Relaxed structures from a DFT study of P on O's site in MgO (Fm-3m)

They can include metastable forms and reference structures, such as a clean host or a free molecule. Learned potentials proposed many of the starting structures, and made any amorphous part.

A periodic cell (Mg80O79P, charge +1, net moment 2 μB), relaxed in HSE06:
160
Lattice="4.2019 8.4039 -8.4039 8.4039 8.4039 4.2019 8.4039 -8.4039 4.2019" pbc="T T T"
Mg 4.236 8.407 -8.364
Mg 4.2 6.295 -6.308
O 6.303 6.293 -6.316
Mg 6.31 8.402 -6.315
O 6.301 8.399 -4.27
O 8.407 2.097 -4.201
Mg 10.505 2.142 -4.159
O 12.605 2.105 -4.187
O 2.117 4.216 -4.203
Mg 4.207 4.201 -4.212
O 6.307 4.184 -4.223
Mg 8.404 4.202 -4.202
O 10.5 4.221 -4.18
Mg 12.6 4.203 -4.192
O 4.202 6.299 -4.217
Mg 6.302 6.262 -4.245
O 8.4 6.307 -4.203
Mg 10.5 6.308 -4.19
O 12.593 6.3 -4.197
Mg 8.424 8.403 -4.228
O 10.502 8.405 -4.196
Mg 12.587 8.403 -4.206
O 8.399 10.5 -4.197
Mg 10.501 10.504 -4.196
O 12.596 10.509 -4.204
O 10.5 12.604 -4.201
O 12.599 14.707 -4.202
Mg 6.26 8.359 -2.347
O 6.291 6.25 -2.153
Mg 6.302 0 -2.1
O 8.397 0.001 -2.099
Mg 10.497 0.002 -2.088
O 12.605 0 -2.101
O 2.113 2.103 -2.096
Mg 4.208 2.097 -2.102
O 6.305 2.09 -2.11
Mg 8.403 2.098 -2.096
O 10.504 2.111 -2.088
Mg 12.607 2.109 -2.096
O 14.709 2.106 -2.103
O 4.201 4.189 -2.106
Mg 6.301 4.159 -2.141
O 8.399 4.2 -2.094
Mg 10.503 4.212 -2.09
O 12.605 4.207 -2.093
Mg 14.706 4.205 -2.1
Mg 8.393 6.305 -2.096
O 10.5 6.313 -2.086
Mg 12.604 6.302 -2.096
O 14.705 6.307 -2.105
O 8.394 8.404 -2.088
Mg 10.531 8.406 -2.113
O 12.606 8.404 -2.101
Mg 14.68 8.402 -2.088
Mg 8.401 10.504 -2.091
O 10.506 10.501 -2.097
Mg 12.607 10.506 -2.105
O 14.711 10.496 -2.115
Mg 10.505 12.603 -2.102
O 12.606 12.601 -2.109
Mg 14.709 12.596 -2.112
Mg 6.304 -2.079 0.001
O 8.408 -2.091 -0.001
Mg 10.506 -2.1 -0.006
O 2.114 -0.001 0.015
Mg 4.209 -0.001 0.007
O 6.303 0 0
Mg 8.396 0.001 -0.007
O 10.491 0.001 -0.015
Mg 12.571 -0.003 -0.039
Mg 2.099 2.1 0.007
O 4.197 2.091 0.002
Mg 6.301 2.079 0
O 8.406 2.095 0.003
Mg 10.506 2.103 0.002
O 12.612 2.101 0
Mg 14.709 2.121 -0.027
O 6.297 4.129 -0.004
Mg 4.163 4.16 -0.003
Mg 8.421 4.172 0.002
O 10.506 4.203 0.007
Mg 12.61 4.2 0.003
O 14.711 4.204 -0.001
Mg 16.807 4.202 0
Mg 6.259 6.054 -0.044
O 8.393 6.312 0.003
Mg 10.534 6.285 0.006
O 12.615 6.299 0.003
Mg 14.71 6.304 -0.006
O 16.812 6.308 -0.004
Mg 18.906 6.283 0.027
Mg 8.651 8.448 0.047
O 10.575 8.409 0.01
Mg 12.624 8.405 0.005
O 14.709 8.403 -0.006
Mg 16.787 8.405 0.026
Mg 10.546 10.544 0.004
O 12.618 10.508 -0.005
Mg 14.711 10.5 -0.012
O 18.91 8.409 0.069
O 12.555 -0.012 2.049
Mg 6.305 -4.159 2.142
O 8.404 -4.189 2.107
Mg 10.505 -4.202 2.101
Mg 4.202 -2.098 2.097
O 6.301 -2.09 2.11
Mg 8.397 -2.096 2.102
O 10.493 -2.103 2.097
Mg 12.589 -2.12 2.082
O 4.208 -0.001 2.099
Mg 6.304 0 2.101
O 8.392 0 2.095
Mg 10.463 -0.003 2.059
Mg 4.202 2.097 2.101
O 6.3 2.093 2.108
Mg 8.397 2.098 2.101
O 10.501 2.1 2.104
Mg 12.609 2.094 2.103
O 14.708 2.093 2.111
O 4.205 4.198 2.1
Mg 6.3 4.171 2.121
O 8.396 4.203 2.097
Mg 10.505 4.202 2.101
O 12.613 4.201 2.106
Mg 14.709 4.233 2.082
O 16.804 4.206 2.102
O 6.302 6.311 2.092
Mg 8.4 6.31 2.099
O 10.508 6.304 2.099
Mg 12.612 6.306 2.101
O 14.71 6.311 2.094
Mg 16.807 6.307 2.101
O 18.906 6.298 2.103
Mg 10.546 8.407 2.143
O 12.617 8.404 2.107
O 8.454 8.416 2.154
O 10.489 -4.215 4.204
O 12.555 -2.152 4.189
Mg 10.463 -2.14 4.198
O 10.434 -0.005 4.193
Mg 12.358 -0.044 4.155
P 14.706 0 4.202
Mg 10.475 2.119 4.196
O 12.616 2.092 4.2
O 16.858 2.153 4.215
Mg 14.75 2.35 4.246
Mg 8.4 4.204 4.199
O 10.503 4.201 4.196
Mg 12.588 4.232 4.2
Mg 16.846 4.244 4.205
O 14.712 4.275 4.206
Mg 10.503 6.301 4.2
O 12.603 6.309 4.2
Mg 12.608 -2.1 6.293
O 12.615 0 6.291
Mg 12.616 2.099 6.298
Mg 16.824 2.12 6.322
O 12.61 4.205 6.296
O 14.718 2.154 6.355
Mg 14.749 0.045 6.549

A periodic cell (Mg80O79P, net moment 1 μB), relaxed in HSE06:
160
Lattice="4.2019 8.4039 -8.4039 8.4039 8.4039 4.2019 8.4039 -8.4039 4.2019" pbc="T T T"
Mg 4.2 6.3 -6.304
Mg 8.403 6.302 -6.298
Mg 8.404 10.506 -6.302
O 6.302 6.225 -6.225
O 8.48 8.404 -6.224
Mg 6.341 8.364 -6.098
O 8.402 2.101 -4.203
Mg 10.486 2.12 -4.208
O 12.577 2.13 -4.212
Mg 4.201 4.202 -4.202
O 6.304 4.18 -4.179
Mg 8.405 4.202 -4.198
O 10.498 4.209 -4.203
Mg 12.587 4.222 -4.205
O 4.196 6.303 -4.194
Mg 6.302 6.265 -4.168
O 8.408 6.298 -4.186
Mg 10.504 6.301 -4.198
O 12.605 6.308 -4.2
Mg 8.436 8.403 -4.168
O 10.525 8.403 -4.177
Mg 12.612 8.404 -4.193
O 8.399 10.506 -4.191
Mg 10.498 10.503 -4.199
O 12.603 10.497 -4.199
O 10.481 12.586 -4.203
Mg 12.569 12.571 -4.202
O 12.527 14.629 -4.204
O 6.303 8.399 -4.147
O 2.101 2.18 -2.179
O 8.403 0 -2.101
Mg 10.484 -0.001 -2.087
O 12.572 -0.008 -2.072
Mg 4.202 2.104 -2.1
O 6.315 2.1 -2.099
Mg 8.408 2.103 -2.103
O 10.503 2.097 -2.108
Mg 12.623 2.085 -2.119
O 14.713 2.134 -2.07
O 4.206 4.216 -2.105
Mg 6.307 4.196 -2.096
O 8.41 4.199 -2.101
Mg 10.51 4.195 -2.105
O 12.609 4.206 -2.104
Mg 14.706 4.223 -2.081
O 16.806 4.213 -2.098
O 6.303 6.298 -2.096
Mg 8.407 6.296 -2.1
O 10.509 6.298 -2.103
Mg 12.607 6.304 -2.101
O 14.705 6.309 -2.098
Mg 16.802 6.304 -2.102
O 8.403 8.404 -2.101
Mg 10.513 8.405 -2.105
O 12.615 8.404 -2.1
Mg 14.71 8.403 -2.102
Mg 8.399 10.513 -2.102
O 10.503 10.51 -2.107
Mg 12.606 10.502 -2.1
O 14.708 10.495 -2.096
Mg 10.5 12.612 -2.106
O 12.601 12.592 -2.098
Mg 14.706 12.571 -2.063
O 16.81 12.595 -2.098
O 10.504 8.41 -0.056
Mg 6.321 -2.119 0.005
O 8.405 -2.101 0.001
Mg 10.502 -2.096 -0.009
P 2.1 0 0
Mg 4.408 0.043 0.043
O 6.359 0.006 0.01
Mg 8.413 0.002 0.005
O 10.494 0.001 0.005
Mg 12.582 -0.001 0.016
Mg 6.339 2.138 0.003
O 8.415 2.106 -0.001
Mg 10.509 2.1 -0.009
O 12.606 2.099 0.002
Mg 14.703 2.122 0.02
O 4.279 2.179 0.001
Mg 2.143 2.309 -0.041
Mg 4.238 4.237 -0.001
O 6.326 4.223 0
Mg 8.412 4.208 -0.002
O 10.509 4.192 -0.011
Mg 12.605 4.202 0
O 14.701 4.213 0.011
Mg 16.798 4.197 0.002
Mg 6.308 6.306 -0.003
O 8.408 6.303 -0.012
Mg 10.507 6.283 -0.02
O 12.605 6.306 -0.003
Mg 14.701 6.305 0.008
O 16.796 6.299 0
Mg 18.872 6.267 -0.004
Mg 8.371 8.406 -0.035
Mg 12.628 8.406 -0.017
O 14.717 8.403 -0.006
Mg 16.798 8.403 -0.005
O 18.851 8.399 -0.01
Mg 20.802 8.361 -0.043
Mg 10.505 10.543 -0.034
O 12.61 10.506 -0.008
Mg 14.708 10.501 0.008
Mg 10.465 8.445 1.895
O 8.327 8.404 2.021
Mg 6.302 -4.201 2.101
O 8.4 -4.191 2.097
Mg 10.505 -4.166 2.063
O 6.312 -2.103 2.106
Mg 8.404 -2.099 2.102
O 10.502 -2.091 2.095
Mg 12.604 -2.098 2.1
Mg 6.336 0.001 2.141
O 8.411 0.001 2.11
Mg 10.5 0.001 2.101
O 12.595 0.001 2.1
Mg 14.698 0 2.105
O 6.317 2.105 2.107
Mg 8.409 2.101 2.102
O 10.505 2.095 2.097
Mg 12.603 2.101 2.101
O 14.701 2.107 2.103
Mg 6.302 4.202 2.101
O 8.405 4.192 2.098
Mg 10.504 4.181 2.08
O 12.602 4.199 2.104
Mg 14.7 4.21 2.104
O 16.801 4.206 2.1
O 6.288 6.3 2.094
Mg 8.402 6.302 2.099
O 10.498 6.271 2.069
Mg 12.588 6.32 2.119
O 14.707 6.308 2.107
Mg 16.803 6.302 2.102
O 18.895 6.305 2.098
O 12.638 8.412 2.072
Mg 14.726 8.406 2.086
O 10.509 -4.143 4.196
Mg 10.504 -2.087 4.2
O 12.607 -2.092 4.199
O 10.504 0 4.202
Mg 12.599 0.001 4.192
O 14.685 0.001 4.177
Mg 10.504 2.088 4.203
O 12.605 2.096 4.2
Mg 14.706 2.104 4.197
O 16.803 2.107 4.186
O 10.5 4.144 4.207
Mg 12.624 4.182 4.205
O 14.712 4.196 4.202
Mg 16.806 4.203 4.198
O 18.906 4.225 4.179
Mg 10.462 6.096 4.242
O 12.633 6.274 4.212
O 12.598 0 6.293
Mg 14.673 0 6.262
Mg 12.604 2.1 6.302
O 14.696 2.104 6.297
Mg 16.807 2.103 6.298

A periodic cell (Mg80O79P, charge -1), relaxed in HSE06:
160
Lattice="4.2019 8.4039 -8.4039 8.4039 8.4039 4.2019 8.4039 -8.4039 4.2019" pbc="T T T"
O 8.418 4.199 -6.293
Mg 8.424 6.304 -6.271
Mg 6.29 8.394 -6.312
O 8.418 8.408 -6.293
O 6.387 6.304 -6.213
Mg 4.199 6.304 -6.137
O 8.38 2.124 -4.201
Mg 10.477 2.125 -4.202
Mg 4.198 4.175 -4.178
O 6.303 4.201 -4.183
Mg 8.395 4.205 -4.2
O 10.504 4.21 -4.198
O 4.195 6.304 -4.155
Mg 6.324 6.304 -4.177
O 8.426 6.304 -4.173
Mg 10.508 6.304 -4.192
O 6.303 8.407 -4.184
Mg 8.395 8.402 -4.2
O 10.504 8.398 -4.198
O 8.38 10.483 -4.201
Mg 10.477 10.482 -4.202
O 10.417 12.52 -4.204
Mg 6.302 0.006 -2.101
O 8.385 0.003 -2.1
Mg 10.514 -0.01 -2.113
O 2.105 2.117 -2.104
Mg 4.201 2.095 -2.096
O 6.302 2.102 -2.101
Mg 8.403 2.095 -2.105
O 10.499 2.117 -2.097
Mg 12.605 2.125 -2.073
O 14.71 2.117 -2.095
O 4.199 4.201 -2.098
Mg 6.302 4.198 -2.101
O 8.405 4.201 -2.103
Mg 10.506 4.202 -2.1
O 12.609 4.21 -2.101
Mg 14.707 4.202 -2.103
O 6.302 6.304 -2.101
Mg 8.411 6.304 -2.101
O 10.517 6.304 -2.102
Mg 12.615 6.304 -2.104
O 14.705 6.304 -2.114
O 8.405 8.407 -2.103
Mg 10.506 8.405 -2.1
O 12.609 8.398 -2.101
Mg 14.707 8.405 -2.103
Mg 8.403 10.512 -2.105
O 10.499 10.49 -2.097
Mg 12.605 10.482 -2.073
O 14.71 10.49 -2.095
Mg 10.514 12.617 -2.113
Mg 14.694 12.617 -2.11
O 12.604 0.088 -2.014
O 12.603 12.52 -2.013
O 10.495 -4.205 0.015
Mg 6.303 -2.1 0.008
O 8.375 -2.1 0.023
Mg 10.472 -2.1 0.021
Mg 4.225 0.028 0.004
O 6.305 0.003 0.003
Mg 8.402 -0.002 -0.008
O 10.495 0.004 0.015
Mg 12.601 0.028 0.024
O 2.187 0.088 0.002
Mg 2.128 2.125 0.001
O 4.224 2.124 0
Mg 6.307 2.108 0
O 8.403 2.079 -0.023
Mg 10.504 2.102 0
O 12.606 2.124 0.023
Mg 14.702 2.095 0
Mg 4.209 4.205 -0.001
O 6.302 4.201 -0.018
Mg 8.407 4.175 -0.023
O 10.513 4.199 -0.014
Mg 12.607 4.205 0.008
O 14.703 4.201 -0.002
Mg 16.784 4.175 -0.003
Mg 6.28 6.304 -0.024
O 8.409 6.304 -0.047
Mg 10.536 6.304 -0.02
O 12.634 6.304 -0.023
Mg 14.706 6.304 -0.007
O 16.76 6.304 -0.006
Mg 18.742 6.303 -0.002
Mg 8.407 8.432 -0.023
O 10.513 8.408 -0.015
Mg 12.607 8.402 0.008
O 14.703 8.407 -0.002
Mg 16.784 8.432 -0.003
O 18.821 8.492 -0.001
Mg 10.504 10.506 0
O 12.606 10.483 0.023
Mg 14.702 10.512 0
Mg 8.405 6.304 1.935
O 8.405 4.116 2.014
O 6.217 6.304 2.012
O 10.594 6.304 2.016
O 8.405 8.491 2.014
Mg 6.301 -4.202 2.103
O 8.399 -4.194 2.101
Mg 10.502 -4.202 2.1
O 6.304 -2.1 2.114
Mg 8.394 -2.1 2.105
O 10.491 -2.1 2.103
Mg 12.598 -2.1 2.101
Mg 6.301 0.001 2.103
O 8.399 -0.006 2.101
Mg 10.502 0.001 2.1
O 12.603 0.003 2.104
Mg 14.706 0.006 2.101
Mg 4.201 2.102 2.101
O 6.299 2.086 2.096
Mg 8.404 2.079 2.074
O 10.509 2.086 2.098
Mg 12.605 2.108 2.106
O 14.706 2.102 2.101
Mg 6.314 4.214 2.111
Mg 10.494 4.213 2.113
O 12.623 4.201 2.101
Mg 14.706 4.198 2.101
O 16.789 4.201 2.102
Mg 12.63 6.304 2.079
O 14.706 6.304 2.101
Mg 16.782 6.304 2.123
Mg 10.494 8.394 2.114
O 12.623 8.407 2.101
O 18.818 6.304 2.186
Mg 8.403 -8.237 4.203
O 8.403 -6.254 4.202
Mg 8.403 -4.195 4.202
O 10.504 -4.194 4.198
O 8.403 -2.1 4.202
Mg 10.501 -2.1 4.193
O 12.582 -2.1 4.174
Mg 8.403 -0.006 4.202
O 10.504 -0.006 4.198
Mg 12.613 -0.002 4.201
O 14.706 0.003 4.184
O 8.403 2.053 4.202
Mg 10.532 2.079 4.203
O 12.628 2.079 4.202
Mg 14.711 2.095 4.202
O 16.806 2.124 4.179
Mg 8.403 4.036 4.202
O 10.591 4.116 4.204
Mg 12.628 4.175 4.206
O 14.709 4.201 4.204
Mg 16.805 4.205 4.195
P 8.403 6.304 4.202
Mg 10.67 6.304 4.204
O 12.652 6.304 4.208
O 12.59 -4.205 6.294
Mg 12.584 -2.1 6.271
O 12.59 0.004 6.294
Mg 14.719 -0.01 6.313
Mg 12.605 2.102 6.303
O 14.703 2.117 6.298
Mg 16.808 2.125 6.276

A periodic cell (Mg80O79P, charge +1, net moment 2 μB), relaxed in DD-r2SCAN (33.3% exact exchange):
160
Lattice="4.1658 8.3316 -8.3316 8.3316 8.3316 4.1658 8.3316 -8.3316 4.1658" pbc="T T T"
Mg 4.199 8.334 -8.292
Mg 4.164 6.241 -6.253
O 6.248 6.239 -6.261
Mg 6.256 8.33 -6.262
O 8.335 2.079 -4.164
O 12.496 2.086 -4.151
O 6.253 4.148 -4.187
O 2.098 4.179 -4.166
Mg 4.17 4.165 -4.175
Mg 8.331 4.166 -4.165
Mg 12.491 4.166 -4.156
O 4.166 6.245 -4.18
Mg 6.248 6.209 -4.208
O 12.484 6.245 -4.161
O 8.327 6.253 -4.167
Mg 10.409 6.254 -4.154
O 6.247 8.327 -4.236
Mg 8.351 8.331 -4.19
O 10.411 8.333 -4.16
Mg 12.477 8.331 -4.17
O 8.326 10.41 -4.161
Mg 10.41 10.414 -4.16
O 12.487 10.419 -4.168
O 10.41 12.496 -4.164
O 12.491 14.581 -4.166
Mg 10.414 2.123 -4.122
O 10.409 4.184 -4.144
Mg 6.206 8.288 -2.331
Mg 6.247 -0.001 -2.082
O 8.324 0.001 -2.081
Mg 10.406 0.002 -2.069
O 12.497 0 -2.083
O 2.094 2.085 -2.078
Mg 4.172 2.078 -2.083
O 6.25 2.071 -2.091
Mg 8.33 2.08 -2.078
O 10.414 2.093 -2.069
Mg 12.498 2.09 -2.077
O 14.582 2.088 -2.085
Mg 6.246 4.123 -2.123
O 4.165 4.153 -2.088
O 8.327 4.163 -2.076
Mg 10.412 4.175 -2.072
O 12.496 4.17 -2.075
Mg 14.579 4.168 -2.082
O 6.237 6.197 -2.133
Mg 12.495 6.248 -2.078
Mg 8.322 6.25 -2.078
O 10.409 6.258 -2.068
O 14.578 6.252 -2.087
O 8.32 8.332 -2.069
Mg 10.439 8.334 -2.095
O 12.497 8.332 -2.083
Mg 14.554 8.33 -2.07
Mg 8.329 10.414 -2.074
O 10.415 10.411 -2.078
Mg 12.498 10.416 -2.087
O 14.584 10.405 -2.097
Mg 10.415 12.495 -2.083
O 12.498 12.493 -2.09
Mg 14.581 12.488 -2.093
Mg 6.25 -2.06 0.001
O 8.335 -2.072 -0.001
Mg 10.416 -2.082 -0.006
O 2.095 -0.001 0.015
Mg 4.172 -0.001 0.007
O 6.248 0 0
Mg 8.324 0.001 -0.006
O 10.401 0.001 -0.014
Mg 12.463 -0.003 -0.039
Mg 2.08 2.082 0.007
O 4.161 2.072 0.002
Mg 6.246 2.06 0
O 8.333 2.077 0.003
Mg 10.415 2.085 0.002
O 12.503 2.082 0.001
Mg 14.582 2.103 -0.026
Mg 4.127 4.124 -0.002
O 6.242 4.092 -0.004
Mg 8.349 4.137 0.002
O 10.416 4.167 0.007
Mg 12.501 4.164 0.003
O 14.584 4.168 -0.001
Mg 16.663 4.166 0
Mg 6.205 5.998 -0.043
Mg 10.443 6.231 0.006
O 12.506 6.244 0.003
Mg 14.583 6.249 -0.005
Mg 18.743 6.229 0.026
O 8.32 6.258 0.003
O 16.667 6.253 -0.004
O 10.486 8.337 0.01
Mg 12.516 8.332 0.005
O 14.583 8.33 -0.006
Mg 16.643 8.332 0.025
Mg 8.58 8.375 0.047
O 12.51 10.418 -0.004
Mg 14.585 10.409 -0.011
Mg 10.456 10.453 0.004
O 18.747 8.337 0.07
Mg 10.372 -0.003 2.042
O 12.447 -0.012 2.032
O 8.332 -4.153 2.088
Mg 10.414 -4.166 2.083
Mg 6.25 -4.123 2.123
Mg 4.166 -2.08 2.079
O 6.246 -2.071 2.092
Mg 8.324 -2.078 2.084
O 10.402 -2.085 2.079
Mg 12.48 -2.102 2.064
O 4.172 -0.001 2.081
Mg 6.249 0.001 2.083
O 8.319 0.001 2.077
Mg 4.165 2.079 2.083
O 6.245 2.075 2.09
Mg 8.324 2.08 2.083
O 10.41 2.081 2.086
Mg 12.5 2.077 2.085
O 14.581 2.074 2.094
Mg 6.245 4.136 2.103
O 4.168 4.162 2.082
O 8.324 4.167 2.079
Mg 10.414 4.166 2.083
O 12.504 4.164 2.088
Mg 14.582 4.196 2.064
O 16.659 4.17 2.085
O 18.743 6.243 2.086
O 6.247 6.257 2.073
Mg 8.328 6.255 2.082
O 10.418 6.25 2.081
Mg 12.504 6.251 2.083
O 14.583 6.256 2.076
Mg 16.662 6.253 2.084
O 8.38 8.343 2.134
Mg 10.455 8.334 2.124
O 12.508 8.331 2.089
Mg 12.248 -0.043 4.12
O 10.398 -4.179 4.167
Mg 10.372 -2.121 4.162
O 12.448 -2.133 4.153
O 10.342 -0.005 4.157
P 14.58 0 4.166
Mg 10.385 2.101 4.16
O 12.508 2.073 4.164
O 16.712 2.133 4.179
Mg 14.623 2.334 4.209
Mg 8.327 4.168 4.164
O 10.412 4.165 4.16
Mg 12.479 4.195 4.164
O 14.585 4.24 4.17
Mg 16.701 4.208 4.169
Mg 10.412 6.247 4.164
O 12.494 6.255 4.164
Mg 12.499 -2.082 6.24
O 12.507 0 6.236
Mg 12.506 2.081 6.245
O 12.501 4.168 6.243
O 14.591 2.135 6.3
Mg 16.679 2.102 6.268
Mg 14.622 0.044 6.497

A periodic cell (Mg80O79P, net moment 1 μB), relaxed in DD-r2SCAN (33.3% exact exchange):
160
Lattice="4.1658 8.3316 -8.3316 8.3316 8.3316 4.1658 8.3316 -8.3316 4.1658" pbc="T T T"
Mg 4.164 6.245 -6.249
O 6.248 6.171 -6.171
Mg 8.331 6.247 -6.243
O 8.407 8.331 -6.17
Mg 8.332 10.416 -6.246
Mg 6.287 8.291 -6.042
O 8.329 2.083 -4.166
Mg 10.396 2.102 -4.17
O 12.468 2.112 -4.175
Mg 4.165 4.166 -4.165
Mg 8.332 4.165 -4.161
O 10.408 4.172 -4.166
Mg 12.479 4.186 -4.168
O 4.161 6.248 -4.157
Mg 10.414 6.247 -4.161
O 12.497 6.254 -4.164
Mg 12.503 8.331 -4.156
O 8.327 10.415 -4.154
Mg 10.408 10.412 -4.163
O 12.495 10.405 -4.163
O 10.391 12.477 -4.166
Mg 12.461 12.462 -4.165
O 12.42 14.503 -4.167
O 6.25 4.144 -4.143
Mg 6.248 6.211 -4.131
O 8.335 6.243 -4.149
O 6.249 8.326 -4.109
Mg 8.363 8.33 -4.131
O 10.435 8.331 -4.142
O 2.083 2.161 -2.159
O 8.331 0 -2.082
Mg 10.395 -0.002 -2.068
O 12.465 -0.008 -2.054
Mg 4.167 2.086 -2.082
O 6.261 2.081 -2.08
Mg 8.336 2.084 -2.084
O 10.413 2.079 -2.089
Mg 12.513 2.068 -2.1
O 14.586 2.115 -2.051
O 4.17 4.18 -2.085
Mg 6.253 4.16 -2.077
O 8.337 4.162 -2.082
Mg 10.419 4.159 -2.086
O 12.5 4.17 -2.085
Mg 14.58 4.187 -2.062
O 16.661 4.176 -2.079
O 6.249 6.244 -2.076
Mg 8.335 6.242 -2.081
O 10.419 6.243 -2.085
Mg 12.499 6.249 -2.082
Mg 16.657 6.25 -2.083
O 14.579 6.255 -2.079
O 8.331 8.332 -2.082
Mg 10.422 8.332 -2.087
O 12.506 8.331 -2.082
Mg 14.584 8.331 -2.083
Mg 8.327 10.422 -2.084
O 10.413 10.42 -2.088
Mg 12.498 10.411 -2.082
O 14.582 10.404 -2.077
Mg 10.409 12.503 -2.088
O 12.492 12.483 -2.079
O 16.665 12.486 -2.079
Mg 14.579 12.462 -2.045
O 10.413 8.337 -0.056
Mg 6.267 -2.101 0.006
O 8.333 -2.083 0.002
Mg 10.412 -2.078 -0.008
P 2.082 0 0.001
Mg 4.373 0.042 0.044
O 6.307 0.005 0.01
Mg 8.342 0.002 0.005
O 10.404 0.001 0.006
Mg 12.475 -0.002 0.017
Mg 6.285 2.119 0.004
O 8.343 2.087 0
Mg 10.419 2.082 -0.007
O 12.498 2.081 0.003
Mg 14.577 2.103 0.02
O 4.243 2.16 0.002
Mg 2.124 2.291 -0.04
Mg 4.201 4.201 0
O 6.271 4.186 0.001
Mg 8.34 4.171 -0.001
O 10.419 4.156 -0.01
Mg 12.497 4.166 0.001
O 14.575 4.176 0.012
Mg 16.654 4.161 0.002
O 8.335 6.248 -0.011
Mg 10.417 6.228 -0.019
O 16.651 6.244 0.001
Mg 18.709 6.213 -0.003
Mg 6.254 6.251 -0.002
O 12.496 6.251 -0.002
Mg 14.575 6.25 0.009
Mg 8.299 8.333 -0.034
Mg 12.519 8.333 -0.016
O 14.589 8.331 -0.005
Mg 16.652 8.33 -0.004
O 18.687 8.326 -0.009
Mg 20.621 8.29 -0.042
O 12.501 10.415 -0.008
Mg 14.582 10.41 0.009
Mg 10.415 10.452 -0.034
Mg 10.375 8.372 1.877
Mg 10.414 -4.13 2.046
O 8.255 8.332 2.005
Mg 6.248 -4.166 2.083
O 8.329 -4.155 2.08
O 6.258 -2.085 2.089
Mg 8.333 -2.081 2.084
O 10.412 -2.073 2.078
Mg 12.496 -2.08 2.083
Mg 6.282 0 2.123
O 8.339 0.001 2.093
Mg 10.41 0.001 2.084
O 12.487 0.001 2.083
Mg 14.572 0 2.089
O 6.263 2.086 2.09
Mg 8.337 2.082 2.084
O 10.415 2.077 2.08
Mg 12.495 2.083 2.083
O 14.575 2.088 2.086
Mg 10.414 4.145 2.063
Mg 6.248 4.166 2.084
O 8.333 4.156 2.08
O 12.494 4.162 2.086
Mg 14.574 4.173 2.087
O 16.657 4.169 2.083
O 6.234 6.246 2.077
Mg 8.33 6.247 2.082
O 10.408 6.217 2.052
Mg 16.658 6.248 2.085
Mg 12.481 6.264 2.101
O 14.581 6.253 2.09
O 18.733 6.25 2.081
O 12.529 8.339 2.055
Mg 14.599 8.333 2.07
O 14.559 0.001 4.143
O 18.744 4.188 4.144
O 10.419 -4.106 4.161
Mg 10.414 -2.069 4.165
O 12.499 -2.074 4.164
O 10.414 0 4.166
Mg 12.49 0.001 4.157
Mg 10.414 2.069 4.168
O 12.497 2.078 4.165
Mg 14.58 2.085 4.162
O 16.659 2.089 4.151
O 10.409 4.106 4.172
Mg 12.515 4.146 4.169
O 14.586 4.159 4.167
Mg 16.662 4.167 4.163
Mg 10.373 6.041 4.207
O 12.525 6.22 4.176
O 12.489 0 6.24
Mg 14.546 0 6.21
Mg 12.495 2.081 6.249
O 14.57 2.085 6.244
Mg 16.662 2.085 6.244
